Relaxed structures: P-3m1 MgCl2(0001) on I-42d AgGaTe2(101)

11 cells of MgCl2(0001) on 3 of AgGaTe2(101), with [1-100] along [010]; the film is strained by +2.8% and +0.9% in the plane and −1.1% along its normal. The learned potential PET-MAD placed the film on the substrate, for up to three pairs of terminations. DFT then relaxed up to 6 Å on each side of the interface, with the rest of the substrate held and the rest of the film rigid, and the same atoms of each slab alone.

The interface (24 Ag, 88 Cl, 24 Ga, 44 Mg and 48 Te atoms), relaxed in r2SCAN+rVV10:
228
Lattice="6.3196 0 0 -3.1598 20.4336 0 0 0 57.6" pbc="T T F"
Te 1.66 1.263 6.686
Te 4.82 8.074 6.686
Te 1.66 14.886 6.686
Te 1.593 5.488 7.627
Te -1.567 12.3 7.627
Te 1.593 19.111 7.627
Ga 2.767 3.211 7.897
Ga -0.392 10.022 7.897
Ga 2.767 16.833 7.897
Ga -0.028 0.601 8.555
Ga 3.132 7.412 8.555
Ga -0.028 14.223 8.555
Te 4.864 2.736 9.318
Te 1.704 9.548 9.318
Te -1.456 16.359 9.318
Ag 0.142 4.957 9.934
Ag 3.301 11.768 9.934
Ag 0.142 18.579 9.934
Te 1.432 0.058 10.694
Te 4.592 6.869 10.694
Te 1.432 13.68 10.694
Ag 3.129 2.126 11.398
Ag -0.031 8.937 11.398
Ag 3.129 15.748 11.398
Te 1.58 4.276 12.213
Te -1.58 11.087 12.213
Te 1.58 17.898 12.213
Ga 3.16 6.293 12.813
Ga 0 13.104 12.813
Ga 3.16 19.915 12.813
Te 4.852 1.551 13.513
Te 1.692 8.362 13.513
Te -1.468 15.173 13.513
Ga 0 3.62 14.213
Ga 3.16 10.432 14.213
Ga 0 17.243 14.213
Te 4.74 5.638 14.814
Te 1.58 12.449 14.814
Te -1.58 19.26 14.814
Ag 3.16 0.948 15.613
Ag 0 7.759 15.613
Ag 3.16 14.57 15.613
Te 1.468 3.017 16.312
Te 4.628 9.828 16.312
Te 1.468 16.639 16.312
Ag 3.16 5.086 17.012
Ag 0 11.897 17.012
Ag 3.16 18.709 17.012
Te 4.74 0.396 17.811
Te 1.58 7.207 17.811
Te -1.58 14.019 17.811
Ga 0 2.414 18.412
Ga 3.16 9.225 18.412
Ga 0 16.036 18.412
Te 4.852 4.483 19.112
Te 1.692 11.294 19.112
Te -1.468 18.105 19.112
Ga 0 6.552 19.811
Ga 3.16 13.363 19.811
Ga 0 20.174 19.811
Te 1.58 1.758 20.412
Te 4.74 8.569 20.412
Te 1.58 15.381 20.412
Ag 3.16 3.879 21.211
Ag 0 10.691 21.211
Ag 3.16 17.502 21.211
Te 1.468 5.949 21.911
Te -1.692 12.76 21.911
Te 1.468 19.571 21.911
Ag 0 1.207 22.611
Ag 3.16 8.018 22.611
Ag 0 14.829 22.611
Te 4.761 3.337 23.409
Te 1.61 10.154 23.408
Te -1.551 16.962 23.404
Ga 0.025 5.336 24.027
Ga 3.192 12.149 24.034
Ga 0.026 18.963 24.031
Te 1.721 0.633 24.687
Te 4.904 7.455 24.669
Te 1.73 14.257 24.678
Ga 3.253 16.291 25.445
Ga 3.244 2.666 25.451
Ga 0.109 9.481 25.459
Te 1.728 4.795 25.977
Te -1.422 11.604 25.988
Te 1.738 18.424 25.976
Ag 2.871 7.371 26.445
Ag 6.01 0.581 26.486
Ag -0.304 14.188 26.468
Ag -0.101 17.032 27.226
Ag -0.12 3.437 27.254
Ag 3.076 10.208 27.262
Te 4.094 1.985 27.789
Te 0.968 8.754 27.781
Te -2.214 15.597 27.778
Cl 2.398 3.608 30.922
Cl -0.755 5.458 30.896
Cl 2.401 7.318 30.92
Cl -0.802 9.188 30.94
Cl 2.394 11.044 30.91
Cl -0.768 12.906 30.906
Cl 2.416 18.467 30.921
Cl -0.743 20.32 30.928
Cl 5.603 1.737 30.974
Cl 2.379 14.751 30.953
Cl -0.73 16.62 30.973
Mg 3.462 1.748 32.272
Mg 0.307 3.616 32.284
Mg 3.457 5.464 32.254
Mg 0.28 7.319 32.252
Mg 3.434 9.184 32.281
Mg 0.277 11.046 32.252
Mg 3.445 12.893 32.264
Mg 0.291 14.748 32.302
Mg 3.455 16.613 32.279
Mg 0.316 18.475 32.291
Mg -2.842 20.314 32.294
Cl 1.371 1.752 33.633
Cl 4.509 3.617 33.613
Cl 1.345 5.475 33.613
Cl 4.5 7.314 33.613
Cl 1.327 9.182 33.604
Cl 4.494 11.047 33.618
Cl 1.334 12.88 33.623
Cl -1.822 14.744 33.626
Cl 1.362 16.615 33.644
Cl -1.805 18.468 33.636
Cl 1.358 20.325 33.633
Cl 5.539 1.744 36.698
Cl 2.379 3.602 36.698
Cl -0.78 5.46 36.698
Cl 2.379 7.317 36.698
Cl -0.781 9.175 36.698
Cl 2.379 11.032 36.698
Cl -0.781 12.89 36.698
Cl 2.379 14.748 36.698
Cl -0.78 16.605 36.698
Cl 2.379 18.463 36.698
Cl -0.781 20.32 36.698
Mg 3.432 1.745 38.039
Mg 0.272 3.602 38.039
Mg 3.432 5.46 38.039
Mg 0.272 7.317 38.039
Mg 3.432 9.175 38.039
Mg 0.272 11.033 38.039
Mg 3.432 12.89 38.039
Mg 0.272 14.748 38.039
Mg 3.432 16.605 38.039
Mg 0.272 18.463 38.039
Mg -2.888 20.321 38.039
Cl 1.323 1.744 39.38
Cl 4.483 3.601 39.38
Cl 1.323 5.459 39.38
Cl 4.483 7.317 39.38
Cl 1.323 9.174 39.38
Cl 4.483 11.032 39.38
Cl 1.323 12.889 39.38
Cl -1.837 14.747 39.38
Cl 1.323 16.605 39.38
Cl -1.837 18.462 39.38
Cl 1.323 20.32 39.38
Cl 5.539 1.744 42.48
Cl 2.379 3.602 42.48
Cl -0.78 5.46 42.48
Cl 2.379 7.317 42.48
Cl -0.781 9.175 42.48
Cl 2.379 11.032 42.48
Cl -0.781 12.89 42.48
Cl 2.379 14.748 42.48
Cl -0.78 16.605 42.48
Cl 2.379 18.463 42.48
Cl -0.781 20.32 42.48
Mg 3.432 1.745 43.821
Mg 0.272 3.602 43.821
Mg 3.432 5.46 43.821
Mg 0.272 7.317 43.821
Mg 3.432 9.175 43.821
Mg 0.272 11.033 43.821
Mg 3.432 12.89 43.821
Mg 0.272 14.748 43.821
Mg 3.432 16.605 43.821
Mg 0.272 18.463 43.821
Mg -2.888 20.321 43.821
Cl 1.323 1.744 45.163
Cl 4.483 3.601 45.163
Cl 1.323 5.459 45.163
Cl 4.483 7.317 45.163
Cl 1.323 9.174 45.163
Cl 4.483 11.032 45.163
Cl 1.323 12.889 45.163
Cl -1.837 14.747 45.163
Cl 1.323 16.605 45.163
Cl -1.837 18.462 45.163
Cl 1.323 20.32 45.163
Cl 5.516 1.742 48.248
Cl 2.356 3.6 48.248
Cl -0.804 5.458 48.248
Cl 2.356 7.315 48.248
Cl -0.804 9.173 48.248
Cl 2.356 11.03 48.248
Cl -0.804 12.888 48.248
Cl 2.356 14.746 48.248
Cl -0.804 16.603 48.248
Cl 2.356 18.461 48.248
Cl -0.804 20.318 48.248
Mg 3.407 1.743 49.587
Mg 0.247 3.6 49.587
Mg 3.407 5.458 49.587
Mg 0.247 7.316 49.587
Mg 3.407 9.173 49.587
Mg 0.247 11.031 49.587
Mg 3.407 12.888 49.587
Mg 0.247 14.746 49.587
Mg 3.407 16.604 49.587
Mg 0.247 18.461 49.587
Mg -2.913 20.319 49.587
Cl 1.302 1.744 50.941
Cl 4.461 3.601 50.941
Cl 1.302 5.459 50.941
Cl 4.461 7.316 50.941
Cl 1.302 9.174 50.941
Cl 4.461 11.032 50.941
Cl 1.302 12.889 50.941
Cl -1.858 14.747 50.941
Cl 1.302 16.605 50.941
Cl -1.858 18.462 50.941
Cl 1.301 20.32 50.941

The strained slab of P-3m1 MgCl2(0001) alone (88 Cl and 44 Mg atoms), relaxed in r2SCAN+rVV10:
132
Lattice="6.3196 0 0 -3.1598 20.4336 0 0 0 33.6" pbc="T T F"
Cl 5.567 1.74 6.795
Cl 2.407 3.597 6.796
Cl -0.753 5.455 6.797
Cl 2.407 7.312 6.796
Cl -0.753 9.17 6.796
Cl 2.408 11.027 6.796
Cl -0.752 12.886 6.795
Cl 2.409 14.742 6.795
Cl -0.751 16.6 6.795
Cl 2.41 18.459 6.796
Cl -0.751 20.315 6.796
Mg 3.459 1.741 8.147
Mg 0.298 3.599 8.146
Mg 3.458 5.456 8.147
Mg 0.298 7.315 8.147
Mg 3.458 9.172 8.147
Mg 0.299 11.03 8.147
Mg 3.46 12.887 8.146
Mg 0.3 14.745 8.146
Mg 3.46 16.602 8.146
Mg 0.301 18.46 8.146
Mg -2.859 20.318 8.147
Cl 1.352 1.742 9.487
Cl 4.511 3.598 9.488
Cl 1.351 5.456 9.488
Cl 4.51 7.313 9.487
Cl 1.351 9.171 9.489
Cl 4.511 11.028 9.487
Cl 1.353 12.886 9.487
Cl -1.807 14.743 9.486
Cl 1.353 16.601 9.486
Cl -1.807 18.459 9.486
Cl 1.353 20.317 9.487
Cl 5.545 1.736 12.562
Cl 2.385 3.594 12.562
Cl -0.775 5.451 12.562
Cl 2.385 7.309 12.562
Cl -0.775 9.166 12.562
Cl 2.385 11.024 12.562
Cl -0.775 12.882 12.562
Cl 2.385 14.739 12.562
Cl -0.775 16.597 12.562
Cl 2.385 18.454 12.562
Cl -0.775 20.312 12.562
Mg 3.437 1.736 13.903
Mg 0.277 3.594 13.903
Mg 3.437 5.451 13.903
Mg 0.277 7.309 13.903
Mg 3.437 9.167 13.903
Mg 0.277 11.024 13.903
Mg 3.437 12.882 13.903
Mg 0.277 14.739 13.903
Mg 3.437 16.597 13.903
Mg 0.277 18.455 13.903
Mg -2.882 20.312 13.903
Cl 1.329 1.735 15.244
Cl 4.488 3.593 15.244
Cl 1.329 5.451 15.244
Cl 4.488 7.308 15.244
Cl 1.329 9.166 15.244
Cl 4.488 11.023 15.244
Cl 1.329 12.881 15.244
Cl -1.831 14.739 15.244
Cl 1.329 16.596 15.244
Cl -1.831 18.454 15.244
Cl 1.329 20.311 15.244
Cl 5.545 1.736 18.344
Cl 2.385 3.594 18.344
Cl -0.775 5.451 18.344
Cl 2.385 7.309 18.344
Cl -0.775 9.166 18.344
Cl 2.385 11.024 18.344
Cl -0.775 12.882 18.344
Cl 2.385 14.739 18.344
Cl -0.775 16.597 18.344
Cl 2.385 18.454 18.344
Cl -0.775 20.312 18.344
Mg 3.437 1.736 19.686
Mg 0.277 3.594 19.686
Mg 3.437 5.451 19.686
Mg 0.277 7.309 19.686
Mg 3.437 9.167 19.686
Mg 0.277 11.024 19.686
Mg 3.437 12.882 19.686
Mg 0.277 14.739 19.686
Mg 3.437 16.597 19.686
Mg 0.277 18.455 19.686
Mg -2.882 20.312 19.686
Cl 1.329 1.735 21.027
Cl 4.488 3.593 21.027
Cl 1.329 5.451 21.027
Cl 4.488 7.308 21.027
Cl 1.329 9.166 21.027
Cl 4.488 11.023 21.027
Cl 1.329 12.881 21.027
Cl -1.831 14.739 21.027
Cl 1.329 16.596 21.027
Cl -1.831 18.454 21.027
Cl 1.329 20.311 21.027
Cl 5.521 1.734 24.112
Cl 2.362 3.592 24.112
Cl -0.798 5.449 24.112
Cl 2.362 7.307 24.112
Cl -0.798 9.164 24.112
Cl 2.362 11.022 24.112
Cl -0.798 12.88 24.112
Cl 2.362 14.737 24.112
Cl -0.798 16.595 24.112
Cl 2.362 18.452 24.112
Cl -0.798 20.31 24.112
Mg 3.412 1.734 25.452
Mg 0.253 3.592 25.452
Mg 3.413 5.449 25.452
Mg 0.253 7.307 25.452
Mg 3.412 9.165 25.452
Mg 0.253 11.022 25.452
Mg 3.412 12.88 25.452
Mg 0.253 14.737 25.452
Mg 3.413 16.595 25.452
Mg 0.253 18.453 25.452
Mg -2.907 20.31 25.452
Cl 1.307 1.735 26.805
Cl 4.467 3.593 26.805
Cl 1.307 5.45 26.805
Cl 4.467 7.308 26.805
Cl 1.307 9.166 26.805
Cl 4.467 11.023 26.805
Cl 1.307 12.881 26.805
Cl -1.853 14.738 26.805
Cl 1.307 16.596 26.805
Cl -1.853 18.454 26.805
Cl 1.307 20.311 26.805

The interface (24 Ag, 88 Cl, 24 Ga, 44 Mg and 48 Te atoms), relaxed in r2SCAN+rVV10:
228
Lattice="6.3196 0 0 -3.1598 20.4336 0 0 0 57.6" pbc="T T F"
Te 4.111 4.024 6.646
Te 0.951 10.835 6.646
Te -2.209 17.647 6.646
Ag -0.165 2.561 7.37
Ag 2.995 9.372 7.37
Ag -0.165 16.183 7.37
Ag -0.354 5.405 8.076
Ag 2.805 12.217 8.076
Ag -0.354 19.028 8.076
Te 1.735 1.196 8.558
Te 4.895 8.007 8.558
Te 1.735 14.819 8.558
Ga 3.245 3.36 9.007
Ga 0.085 10.172 9.007
Ga 3.245 16.983 9.007
Te 1.73 5.393 9.822
Te -1.43 12.204 9.822
Te 1.73 19.015 9.822
Ga 0.014 0.698 10.5
Ga 3.174 7.51 10.5
Ga 0.014 14.321 10.5
Te 4.747 2.707 11.088
Te 1.588 9.518 11.088
Te -1.572 16.329 11.088
Ag 0 4.827 11.905
Ag 3.16 11.638 11.905
Ag 0 18.45 11.905
Te 1.468 0.085 12.605
Te 4.628 6.896 12.605
Te 1.468 13.708 12.605
Ag 3.16 2.155 13.304
Ag 0 8.966 13.304
Ag 3.16 15.777 13.304
Te 1.58 4.276 14.103
Te -1.58 11.087 14.103
Te 1.58 17.898 14.103
Ga 3.16 6.293 14.704
Ga 0 13.104 14.704
Ga 3.16 19.915 14.704
Te 4.852 1.551 15.404
Te 1.692 8.362 15.404
Te -1.468 15.173 15.404
Ga 0 3.62 16.104
Ga 3.16 10.432 16.104
Ga 0 17.243 16.104
Te 4.74 5.638 16.704
Te 1.58 12.449 16.704
Te -1.58 19.26 16.704
Ag 3.16 0.948 17.503
Ag 0 7.759 17.503
Ag 3.16 14.57 17.503
Te 1.468 3.017 18.203
Te 4.628 9.828 18.203
Te 1.468 16.639 18.203
Ag 3.16 5.086 18.903
Ag 0 11.897 18.903
Ag 3.16 18.709 18.903
Te 4.74 0.396 19.702
Te 1.58 7.207 19.702
Te -1.58 14.019 19.702
Ga 0 2.414 20.302
Ga 3.16 9.225 20.302
Ga 0 16.036 20.302
Te 4.852 4.483 21.002
Te 1.692 11.294 21.002
Te -1.468 18.105 21.002
Ga 0 6.552 21.702
Ga 3.16 13.363 21.702
Ga 0 20.174 21.702
Te 1.58 1.758 22.303
Te 4.74 8.569 22.303
Te 1.58 15.381 22.303
Ag 3.142 3.907 23.131
Ag -0.015 10.716 23.134
Ag 3.148 17.527 23.139
Te 1.428 5.976 23.814
Te -1.724 12.791 23.814
Te 1.437 19.604 23.812
Ag 0.182 1.053 24.597
Ag 3.337 7.854 24.588
Ag 0.194 14.659 24.599
Te 4.861 3.252 25.2
Te 1.725 10.069 25.19
Te -1.422 16.876 25.188
Ga -0.053 5.407 25.919
Ga 3.136 12.219 25.933
Ga -0.028 19.036 25.929
Ga 2.758 2.807 26.593
Ga -0.377 9.606 26.573
Ga 2.792 16.416 26.568
Te 1.61 0.522 26.901
Te 4.769 7.337 26.893
Te 1.628 14.145 26.903
Te 1.724 18.397 27.729
Te 1.653 4.773 27.758
Te -1.473 11.557 27.761
Cl 0.073 6.677 30.94
Cl 3.223 8.534 30.928
Cl 0.028 14.115 30.945
Cl 3.19 15.983 30.946
Cl 3.221 1.11 30.959
Cl 0.06 2.951 30.969
Cl 3.258 4.814 30.986
Cl 0.068 10.389 30.951
Cl 3.179 12.275 30.968
Cl 0.011 17.831 31
Cl 3.212 19.692 30.985
Mg 1.11 1.111 32.316
Mg 4.287 2.96 32.33
Mg 1.121 4.819 32.294
Mg 4.287 6.687 32.298
Mg 1.121 8.534 32.29
Mg 4.258 10.395 32.273
Mg 1.088 12.261 32.308
Mg -2.076 14.12 32.296
Mg 1.079 15.968 32.297
Mg -2.076 17.831 32.335
Mg 1.095 19.687 32.32
Cl 2.172 6.686 33.64
Cl -0.997 8.544 33.634
Cl 2.161 10.391 33.641
Cl -1.018 12.25 33.637
Cl 5.317 1.105 33.673
Cl 2.168 2.967 33.659
Cl 5.348 4.834 33.659
Cl 2.134 14.123 33.651
Cl -1.028 15.956 33.661
Cl 2.138 17.82 33.663
Cl -1.008 19.697 33.676
Cl 3.188 1.105 36.73
Cl 0.028 2.963 36.73
Cl 3.188 4.821 36.73
Cl 0.028 6.678 36.73
Cl 3.188 8.536 36.73
Cl 0.028 10.393 36.73
Cl 3.188 12.251 36.73
Cl 0.028 14.108 36.73
Cl 3.188 15.966 36.73
Cl 0.028 17.824 36.73
Cl 3.188 19.681 36.73
Mg 1.081 1.106 38.071
Mg 4.24 2.963 38.071
Mg 1.081 4.821 38.071
Mg 4.24 6.678 38.071
Mg 1.081 8.536 38.071
Mg 4.24 10.394 38.071
Mg 1.081 12.251 38.071
Mg -2.079 14.109 38.071
Mg 1.081 15.966 38.071
Mg -2.079 17.824 38.071
Mg 1.081 19.682 38.071
Cl 5.292 1.105 39.412
Cl 2.132 2.962 39.412
Cl 5.292 4.82 39.412
Cl 2.132 6.678 39.412
Cl -1.028 8.535 39.412
Cl 2.132 10.393 39.412
Cl -1.028 12.251 39.412
Cl 2.132 14.108 39.412
Cl -1.028 15.966 39.412
Cl 2.132 17.823 39.412
Cl -1.028 19.681 39.412
Cl 3.188 1.105 42.512
Cl 0.028 2.963 42.512
Cl 3.188 4.821 42.512
Cl 0.028 6.678 42.512
Cl 3.188 8.536 42.512
Cl 0.028 10.393 42.512
Cl 3.188 12.251 42.512
Cl 0.028 14.108 42.512
Cl 3.188 15.966 42.512
Cl 0.028 17.824 42.512
Cl 3.188 19.681 42.512
Mg 1.081 1.106 43.853
Mg 4.24 2.963 43.853
Mg 1.081 4.821 43.853
Mg 4.24 6.678 43.853
Mg 1.081 8.536 43.853
Mg 4.24 10.394 43.853
Mg 1.081 12.251 43.853
Mg -2.079 14.109 43.853
Mg 1.081 15.966 43.853
Mg -2.079 17.824 43.853
Mg 1.081 19.682 43.853
Cl 5.292 1.105 45.195
Cl 2.132 2.962 45.195
Cl 5.292 4.82 45.195
Cl 2.132 6.678 45.195
Cl -1.028 8.535 45.195
Cl 2.132 10.393 45.195
Cl -1.028 12.251 45.195
Cl 2.132 14.108 45.195
Cl -1.028 15.966 45.195
Cl 2.132 17.823 45.195
Cl -1.028 19.681 45.195
Cl 3.165 1.103 48.28
Cl 0.005 2.961 48.28
Cl 3.165 4.819 48.28
Cl 0.005 6.676 48.28
Cl 3.165 8.534 48.28
Cl 0.005 10.391 48.28
Cl 3.165 12.249 48.28
Cl 0.005 14.107 48.28
Cl 3.165 15.964 48.28
Cl 0.005 17.822 48.28
Cl 3.165 19.679 48.28
Mg 1.056 1.104 49.619
Mg 4.216 2.961 49.619
Mg 1.056 4.819 49.619
Mg 4.216 6.677 49.619
Mg 1.056 8.534 49.619
Mg 4.216 10.392 49.619
Mg 1.056 12.249 49.619
Mg -2.104 14.107 49.619
Mg 1.056 15.965 49.619
Mg -2.104 17.822 49.619
Mg 1.056 19.68 49.619
Cl 5.27 1.105 50.973
Cl 2.11 2.962 50.973
Cl 5.27 4.82 50.973
Cl 2.11 6.677 50.973
Cl -1.049 8.535 50.973
Cl 2.11 10.393 50.973
Cl -1.049 12.25 50.973
Cl 2.11 14.108 50.973
Cl -1.049 15.965 50.973
Cl 2.11 17.823 50.973
Cl -1.049 19.681 50.973
